Relaxed structures: amorphous Ga8Se73Te19

A learned potential made each cell by melting and quenching, and DFT then relaxed it at 0 K.

A cell of the glass, with its volume free (Ga8Se73Te19), relaxed in r2SCAN+rVV10:
100
Lattice="14.6849 0 0 0 14.6849 0 0 0 14.6849" pbc="T T T"
Se 13.297 7.139 0.01
Se 2.246 6.188 0.239
Te 10.838 12.577 0.318
Se 7.591 7.982 0.461
Se 10.878 9.9 0.478
Se 12.477 3.373 0.56
Se 4.437 7.032 0.774
Se 4.861 13.137 0.928
Te 0.276 13.982 1.02
Te 13.729 9.46 1.089
Se 0.044 3.437 1.347
Se 1.671 9.31 1.439
Se 9.572 0.576 1.55
Se 7.031 4.398 1.54
Se 4.476 11.048 1.909
Se 3.713 0.151 2.075
Te 8.395 13.113 2.466
Te 0.451 1.457 2.839
Te 9.999 9.268 2.792
Se 14.123 12.306 2.826
Se 4.376 7.189 3.099
Se 6.429 10.381 3.105
Se 5.227 1.523 3.243
Se 8.152 3.687 3.435
Se 9.668 5.58 3.545
Se 11.806 0.019 3.876
Se 4.794 5.053 3.999
Te 14.051 6.655 4.003
Te 1.534 9.283 3.975
Se 11.597 10.665 4.185
Ga 10.383 12.756 4.177
Se 1.23 11.82 4.278
Se 2.699 4.142 4.575
Se 13.006 4.367 4.776
Se 5.894 10.365 5.411
Ga 4.627 0.914 5.479
Se 10.924 5.197 5.467
Se 7.29 7.072 5.53
Se 2.312 0.438 5.776
Se 5.958 13.548 5.773
Te 11.435 1.291 6.05
Se 8.759 1.899 6.226
Se 5.301 8.214 6.204
Te 13.131 7.898 6.293
Se 8.98 8.45 6.314
Se 1.957 5.339 6.433
Se 13.319 12.511 6.455
Se 9.523 12.566 6.455
Ga 8.003 14.374 6.727
Te 5.988 2.682 6.913
Se 3.289 11.203 6.953
Se 0.637 8.924 7.069
Ga 11.517 13.69 7.48
Ga 5.077 12.57 7.839
Se 14.458 2.584 7.911
Ga 14.378 11.001 7.942
Ga 2.077 14.49 8.016
Se 2.971 4.272 8.285
Se 9.657 7.375 8.333
Te 5.137 5.592 8.614
Se 1.814 12.043 8.649
Se 6.689 11.081 8.785
Se 12.446 5.562 8.93
Te 11.119 10.721 8.87
Ga 5.964 1.278 9.141
Se 7.946 14.601 9.127
Se 0.235 0.682 9.241
Se 14.423 4.414 9.422
Se 4.177 14.293 9.354
Se 9.209 3.877 9.524
Se 11.258 13.684 9.895
Se 9.527 9.072 9.984
Se 13.367 10.334 10.025
Se 11.442 1.379 10.46
Se 10.747 5.332 10.574
Se 4.587 7.048 10.647
Te 7.41 12.436 10.802
Se 1.544 9.072 10.918
Se 6.132 2.532 11.202
Te 8.96 2.196 11.449
Se 0.535 7.05 11.434
Se 7.898 6.545 11.764
Te 1.074 13.181 11.859
Te 6.433 9.88 12.027
Se 13.197 1.33 12.167
Te 4.111 11.442 12.186
Se 5.638 5.926 12.415
Se 13.111 7.523 12.39
Te 3.946 1.318 12.483
Se 12.26 12.039 12.92
Se 12.96 3.517 12.968
Se 2.671 9.537 12.992
Se 1.322 0.665 13.174
Se 2.832 4.736 13.225
Se 14.514 11.558 13.54
Se 9.045 6.711 13.795
Se 7.692 10.155 14.266
Se 3.852 2.903 14.423
Se 8.341 3.467 14.459
Se 7.851 1.176 14.629

A cell of the glass, with its volume free (Ga8Se73Te19), relaxed in r2SCAN+rVV10:
100
Lattice="14.6762 0 0 0 14.6762 0 0 0 14.6762" pbc="T T T"
Se 1.949 4.087 0.021
Se 5.688 12.521 0.087
Te 1.722 12.781 0.285
Se 13.577 10.615 0.434
Se 11.946 13.934 0.515
Ga 0.285 2.336 0.596
Se 10.77 2.935 0.648
Se 8.761 14.228 0.727
Te 6.328 0.289 1.229
Se 2.056 0.739 1.196
Se 3.353 6.655 1.305
Se 9.533 6.088 1.362
Se 7.785 9.145 1.633
Ga 9.406 1.463 2.039
Te 13.917 7.879 2.174
Se 3.218 8.697 2.329
Ga 12.762 0.429 2.479
Se 7.378 2.574 2.484
Se 13.659 2.62 2.532
Se 6.384 10.334 3.03
Te 9.655 8.023 3.125
Se 4.121 12.762 3.51
Se 14.377 13.666 3.549
Se 0.211 6.006 3.64
Se 6.2 13.87 3.615
Se 10.661 0.415 3.844
Se 3.632 4.247 3.76
Se 4.96 8.68 3.931
Te 12.607 11.891 3.984
Se 10.996 4.274 4.125
Se 14.216 10.012 4.478
Se 3.961 2.153 4.611
Se 8.092 6.779 4.652
Se 1.792 1.027 4.775
Ga 12.992 5.427 4.921
Se 8.797 11.887 5.092
Ga 10.923 2.237 5.437
Se 3.415 5.8 5.563
Te 2.939 13.609 5.595
Ga 9.949 5.697 5.834
Se 10.03 10.184 5.934
Se 11.831 7.15 6.169
Se 13.015 1.795 6.542
Se 14.184 3.832 6.45
Se 8.809 2.385 6.58
Se 5.498 5.431 6.639
Se 6.475 9.523 6.688
Se 13.914 9.645 6.825
Se 8.961 13.639 6.849
Se 5.692 11.646 7.399
Se 2.549 9.982 7.506
Se 5.315 0.296 7.696
Se 9.14 4.431 7.727
Se 8.522 9.302 7.683
Se 0.528 11.291 7.834
Se 12.549 13.261 7.863
Se 3.508 1.682 8.323
Se 13.222 5.145 8.386
Se 10.283 12.688 8.451
Se 4.834 4.903 8.825
Se 4.134 10.861 8.989
Te 1.751 7.341 9.067
Se 7 0.87 9.263
Se 10.275 7.418 9.379
Se 13.229 0.116 9.526
Se 13.361 9.012 9.787
Se 14.364 3.762 9.952
Se 5.086 6.968 9.977
Te 10.261 2.538 10.167
Se 1.858 13.326 10.357
Te 2.789 1.058 10.709
Te 12.437 6.794 10.715
Se 7.289 11.874 10.714
Se 2.239 8.819 11.035
Te 7.352 6.088 11.058
Se 8.865 8.267 11.051
Te 0.926 5.623 11.177
Se 14.333 13.535 11.172
Te 6.199 14.161 11.225
Se 14.664 9.663 11.649
Te 11.359 12.026 11.68
Se 6.316 3.266 11.769
Se 10.037 4.505 11.825
Se 4.109 3.979 11.958
Se 10.064 0.901 12.223
Te 8.801 11.585 12.707
Se 13.947 2.162 13.118
Te 4.225 7.256 13.446
Te 11.929 9.908 13.364
Ga 9.233 2.884 13.495
Se 6.804 6.808 13.495
Se 3.79 13.085 13.504
Se 4.351 9.687 13.776
Ga 11.937 1.233 13.894
Te 3.404 2.12 14.017
Se 6.947 3.063 14.144
Se 12.728 5.313 14.18
Se 10.768 6.677 14.157
Te 1.425 9.916 14.291
Se 14.466 6.859 14.551

A cell of the glass, with its volume free (Ga8Se73Te19), relaxed in r2SCAN+rVV10:
100
Lattice="14.6661 0 0 0 14.6661 0 0 0 14.6661" pbc="T T T"
Se 7.231 14.42 0.104
Te 8.141 6.636 0.224
Te 3.256 13.881 0.485
Se 10.327 5.437 0.616
Se 14.514 5.012 0.676
Te 2.192 10.209 0.837
Se 6.497 4.95 1.152
Se 1.518 0.868 1.327
Se 13.951 9.166 1.831
Se 10.414 10.739 1.959
Te 10.612 13.277 2.241
Se 11.171 6.847 2.312
Se 4.67 13.386 2.601
Se 4.366 2.723 2.937
Se 4.247 9.936 2.903
Ga 5.874 6.066 3.201
Se 3.523 6.265 3.2
Se 7.62 0.768 3.329
Se 12.234 10.054 3.256
Te 8.542 3.24 3.37
Se 0.883 12.152 3.454
Ga 0.892 14.517 3.47
Te 14.648 7.445 3.568
Se 7.449 7.792 3.721
Se 0.562 4.072 3.981
Ga 3.192 11.826 3.986
Ga 4.482 0.635 4.103
Se 13.464 0.916 4.052
Te 9.948 6.087 4.429
Ga 3.468 8.244 4.465
Ga 2.618 3.014 4.564
Se 11.74 4.187 4.846
Se 10.288 13.428 4.755
Se 7.143 11.247 4.924
Te 6.233 4.043 5.061
Se 10.167 2.466 5.223
Se 2.357 0.659 5.295
Se 1.262 8.816 5.257
Se 6.501 0.308 5.358
Te 12.7 13.736 5.6
Se 9.131 10.52 5.924
Ga 7.034 7.528 6.059
Se 14.663 4.621 6.226
Se 3.609 12.133 6.293
Se 12.214 8.251 6.497
Se 4.758 8.287 6.554
Ga 5.455 10.696 6.621
Se 3.547 3.913 6.653
Se 7.716 5.308 6.76
Se 1.991 5.685 6.886
Se 12.695 10.488 7.058
Se 0.353 11.211 7.433
Se 12.098 1.621 7.484
Se 8.418 8.915 7.493
Se 11.1 7.168 8.241
Se 10.188 0.616 8.37
Te 5.004 1.339 8.417
Se 14.56 13.106 8.668
Se 11.265 3.65 8.847
Se 6.339 10.807 8.855
Te 0.837 1.743 9.145
Se 12.622 5.54 9.13
Se 5.561 5.114 9.322
Se 6.435 7.278 9.689
Se 0.865 7.828 9.703
Se 10.906 11.88 9.787
Se 4.864 12.4 9.801
Se 6.2 14.352 9.94
Se 3.064 1.117 10.172
Se 2.824 8.99 10.262
Se 13.647 9.067 10.291
Se 10.95 14.207 10.329
Te 3.312 5.025 10.497
Se 0.194 3.747 10.557
Te 8.428 2.682 10.843
Se 8.935 11.177 10.763
Se 0.723 12.226 10.831
Se 9.576 5.857 11.31
Se 10.904 2.411 11.716
Se 7.472 6.818 11.748
Se 10.394 8.034 12.126
Se 3.567 7.915 12.261
Se 14.084 2.578 12.516
Te 0.89 14.106 12.481
Te 12.863 8.078 12.565
Se 3.428 3.767 12.73
Se 9.725 11.051 13.038
Se 7.436 3.33 13.07
Te 6.192 12.706 13.143
Se 0.784 10.36 13.2
Se 13.059 4.36 13.615
Se 11.176 13.846 13.592
Se 4.068 9.715 13.743
Se 13.234 10.838 13.69
Te 5.724 1.592 13.841
Se 10.672 1.465 13.88
Te 7.467 10.506 14.102
Se 1.354 6.453 14.248
Se 3.436 5.383 14.467
Te 13.611 13.521 14.515

A cell of the glass, with its volume free (Ga8Se73Te19), relaxed in r2SCAN+rVV10:
100
Lattice="14.6096 0 0 0 14.6096 0 0 0 14.6096" pbc="T T T"
Se 8.948 13.18 0.031
Se 9.921 4.913 0.123
Se 12.657 14.071 0.12
Te 10.541 7.399 0.408
Te 14.551 7.648 0.407
Se 7.22 9.603 0.487
Te 3.643 6.249 0.804
Te 12.004 3.997 1.315
Te 13.081 9.918 1.297
Se 5.683 4.687 1.436
Se 8.456 8.088 1.817
Te 7.77 11.735 1.771
Se 1.285 12.621 1.904
Se 3.356 9.499 2.133
Ga 3.661 11.855 2.058
Ga 1.97 3.198 2.159
Se 3.651 1.37 2.272
Se 14.5 1.856 2.326
Se 8.612 1.412 2.506
Ga 1.596 0.155 2.838
Se 10.947 0.84 2.777
Se 8.147 3.618 3.051
Se 10.881 13.122 3.366
Se 12.034 5.317 3.528
Te 5.824 7.697 3.563
Se 1.038 7.616 3.71
Se 4.796 12.861 3.932
Te 10.803 9.126 4.013
Se 2.59 4.26 4.21
Ga 2.673 9.382 4.412
Te 13.138 12.834 4.501
Ga 3.433 2.057 4.663
Se 7.637 6.444 4.91
Se 6.941 4.216 5.121
Se 7.55 13.882 5.106
Se 1.649 0.399 5.246
Se 11.044 3.941 5.172
Se 13.001 9.485 5.335
Te 0.316 6.08 5.565
Se 4.499 8.399 5.646
Se 1.573 11.151 5.607
Ga 3.081 13.02 5.584
Te 6.908 11.475 5.776
Se 12.661 2.428 5.913
Se 9.371 8.885 6.122
Se 5.205 1.828 6.262
Se 9.566 14.313 6.299
Se 13.132 7.654 6.777
Se 9.273 11.14 6.808
Se 2.288 6.462 7.221
Te 12.668 12.048 7.166
Se 9.095 1.741 7.329
Se 4.17 13.655 7.617
Se 5.271 5.377 7.764
Se 4.273 3.233 7.893
Se 9.089 5.055 8.056
Se 12.933 2.989 8.19
Se 6.425 8.646 8.181
Te 4.972 11.338 8.322
Se 0.715 14.338 8.502
Se 0.636 3.014 8.581
Te 2.395 10.196 8.586
Se 12.978 14.079 8.674
Se 10.296 6.757 9.109
Se 7.063 5.07 9.296
Te 1.155 5.442 9.256
Se 8.079 1.175 9.402
Se 11.42 10.055 9.506
Se 8.101 11.562 10.135
Se 13.567 10.028 10.457
Te 6.596 8.086 10.602
Se 2.983 8.814 10.631
Se 1.306 0.079 10.856
Se 10.312 11.71 10.891
Se 9.268 2.438 10.963
Se 13.945 7.786 10.999
Se 4.831 0.514 11.093
Se 3.172 13.335 11.218
Se 10.185 6.016 11.366
Se 12.826 1.668 11.481
Se 6.645 10.525 11.665
Se 4.443 4.968 11.757
Se 6.755 14.138 11.87
Se 10.679 1.04 12.224
Te 8.924 8.047 12.338
Se 6.372 3.828 12.476
Se 3.53 10.19 12.477
Te 13.258 12.534 12.782
Se 1.18 11.256 12.904
Se 4.373 6.964 12.989
Se 13.081 7.004 13.073
Se 13.477 3.094 13.273
Se 1.878 0.771 13.73
Se 11.815 10.62 13.853
Se 7.474 0.298 14.085
Ga 2.233 13.057 14.162
Ga 14.317 1.186 14.55
Se 5.505 2.959 14.48
Te 1.747 4.477 14.503
Se 4.52 12.512 14.569

A cell of the glass, with its volume free (Ga8Se73Te19), relaxed in r2SCAN+rVV10:
100
Lattice="14.6426 0 0 0 14.6426 0 0 0 14.6426" pbc="T T T"
Se 4.116 7.471 0.121
Se 6.244 6.493 0.447
Se 10.872 8.123 0.661
Te 9.797 12.226 0.811
Te 3.159 11.101 0.975
Se 2.446 13.503 1.397
Se 13.605 11.213 1.606
Te 0.245 2.556 1.763
Se 6.475 13.726 2.022
Se 8.683 4.919 2.132
Se 8.534 10.342 2.157
Se 3.276 7.309 2.329
Se 13.986 9.019 2.369
Se 6.97 1.356 2.49
Se 1.341 6.079 2.57
Se 5.055 10.691 2.625
Te 10.922 3.859 2.711
Se 4.807 2.15 2.758
Se 11.812 8.301 2.882
Se 10.123 0.28 3.222
Se 1.922 3.837 3.215
Se 8.559 7.009 3.236
Te 12.686 14.213 3.397
Te 1.293 13.168 3.653
Se 13.485 1.952 3.854
Se 10.116 2.212 4.524
Te 9.148 10.658 4.552
Se 4.387 0.793 4.744
Te 4.162 9.699 4.804
Se 2.063 0.702 4.862
Se 13.891 4.959 4.984
Se 4.486 4.89 5.127
Se 7.233 6.551 5.145
Se 7.392 12.293 5.433
Se 0.156 8.572 5.61
Te 12.302 8.861 6.043
Se 12.038 5.918 6.066
Se 2.974 6.386 6.117
Se 12.624 11.524 6.245
Te 4.237 11.781 6.593
Ga 1.022 5.029 6.668
Te 5.45 3.221 6.86
Te 8.899 7.258 7.035
Se 1.638 11.571 6.97
Se 10.005 0.173 7.207
Se 1.768 2.876 7.292
Se 14.009 14.457 7.403
Ga 8.595 12.955 7.453
Se 5.231 8.017 7.75
Se 12.186 2.821 7.885
Te 1.111 8.971 7.919
Se 7.333 9.052 8.063
Ga 14.421 2.07 8.285
Ga 12.679 6.148 8.412
Se 9.656 11.048 8.539
Se 11.971 11.607 8.498
Ga 11.842 14.124 8.524
Se 8.705 5.165 8.587
Se 0.415 6.247 8.675
Ga 1.156 13.27 8.697
Se 6.517 13.311 8.724
Se 6.402 4.632 8.804
Se 3.105 14.623 8.841
Se 11.531 8.115 9.168
Te 6.398 1.135 9.345
Se 11.688 4.312 9.635
Te 4.505 7.145 10.017
Se 8.789 1.372 10.145
Se 3.332 9.451 10.43
Se 3.419 3.561 10.526
Ga 2.458 1.363 10.663
Se 0.08 1.912 10.731
Se 0.265 12.372 10.686
Se 11.54 14.449 10.893
Te 6.785 11.376 11.118
Se 11.216 7.093 11.384
Se 14.573 8.393 11.511
Ga 13.866 14.369 11.464
Se 7.474 7.762 11.593
Se 4.45 12.225 11.574
Se 14.608 6.079 11.952
Se 9.682 8.489 12.348
Se 2.005 9.151 12.316
Se 8.483 1.539 12.513
Se 4.947 14.386 12.491
Te 12.051 3.011 12.591
Se 3.004 4.167 12.748
Se 12.275 10.596 12.776
Se 10.889 12.439 12.844
Se 2.732 0.357 12.88
Se 6.585 9.436 12.924
Se 9.579 3.53 13.043
Se 6.402 4.871 13.405
Se 14.151 0.013 13.884
Se 4.809 3.239 13.956
Se 14.223 11.156 13.997
Se 14.184 6.005 14.251
Te 7.373 13.145 14.39
Te 11.627 5.828 14.544
Se 12.343 1.348 14.581

A cell of the glass, with its volume free (Ga8Se73Te19), relaxed in r2SCAN+rVV10:
100
Lattice="14.671 0 0 0 14.671 0 0 0 14.671" pbc="T T T"
Se 3.054 13.066 0.225
Te 10.32 2.767 0.444
Se 1.281 1.049 0.527
Ga 7.166 8.549 0.496
Se 12.354 10.923 0.708
Se 6.66 10.926 0.762
Se 9.748 13.591 0.775
Se 6.149 0.111 0.878
Se 9.523 8.215 0.917
Se 3.184 9.246 1.126
Se 5.493 3.826 1.434
Se 12.674 0.215 1.8
Ga 1.005 10.139 1.798
Se 1.672 4.657 1.93
Se 12.708 5.001 2.065
Ga 4.289 13.714 2.099
Te 4.081 5.763 2.302
Se 8.78 2.586 2.364
Te 8.015 0.005 2.506
Se 6.692 7.159 2.51
Se 0.035 8.146 2.792
Te 0.347 0.534 2.906
Ga 12.841 11.438 3.057
Se 3.574 1.079 3.196
Ga 6.391 10.895 3.176
Se 11.863 6.711 3.401
Se 0.493 11.873 3.392
Se 11.609 13.547 3.393
Se 4.6 12.236 3.92
Te 1.393 3.276 4.013
Se 8.536 11.745 4.081
Se 6.362 8.714 4.247
Se 9.831 5.856 4.302
Te 9.527 9.464 4.458
Te 1.716 7.516 4.588
Te 5.518 0.875 4.877
Se 6.263 3.279 4.879
Se 11.961 10.152 4.931
Se 13.907 4.28 5.037
Se 2.571 9.609 5.715
Te 13.082 0.649 5.785
Se 10.615 1.387 5.929
Se 10.7 4.677 6.143
Se 9.699 13.973 6.561
Se 14.125 2.736 6.823
Se 6.648 6.162 6.909
Se 6.224 11.68 6.892
Ga 5.334 4.101 6.977
Se 2.922 4.335 7.049
Se 0.892 10.617 7.016
Se 9.029 9.175 7.08
Se 13.305 7.385 7.26
Se 8.44 11.286 7.75
Te 11.004 6.506 7.907
Te 8.307 3.126 8.241
Se 8.31 14.509 8.436
Se 2.567 2.757 8.737
Se 5.878 2.647 8.805
Se 7.995 5.65 8.774
Te 0.226 6 8.795
Se 4.164 14.205 8.837
Te 4.696 11.631 8.918
Se 11.879 11.351 9.11
Se 0.1 13.69 9.061
Se 12.438 13.634 9.257
Te 1.597 10.295 9.467
Se 5.581 8.545 9.563
Te 3.255 7.591 9.98
Se 12.091 3.838 10.111
Te 9.611 1.073 10.231
Se 9.023 8.481 10.478
Se 14.264 9.024 10.535
Se 2.412 4.094 10.745
Se 4.376 5.293 10.706
Se 13.449 2.052 10.798
Se 13.34 5.726 10.771
Se 4.231 0.071 11.116
Se 12.727 10.67 11.208
Se 0.781 13.459 11.327
Se 2.012 0.759 11.576
Se 8.066 10.722 11.601
Ga 6.062 9.424 11.783
Se 10.539 13.815 11.869
Se 9.996 7.212 12.147
Se 4.096 10.777 12.259
Se 6.765 12.777 12.384
Se 12.815 1.58 13.015
Se 8.971 3.202 12.976
Se 7.571 5.117 13.301
Te 2.421 8.418 13.279
Te 8.472 14.351 13.279
Se 5.986 7.606 13.368
Se 10.657 8.924 13.655
Se 5.523 4.017 13.778
Se 0.925 6.452 13.788
Se 13.437 7.515 14.17
Te 14.451 2.977 14.431
Se 14.476 10.655 14.408
Se 12.156 5.582 14.478
Ga 4.324 11.096 14.619
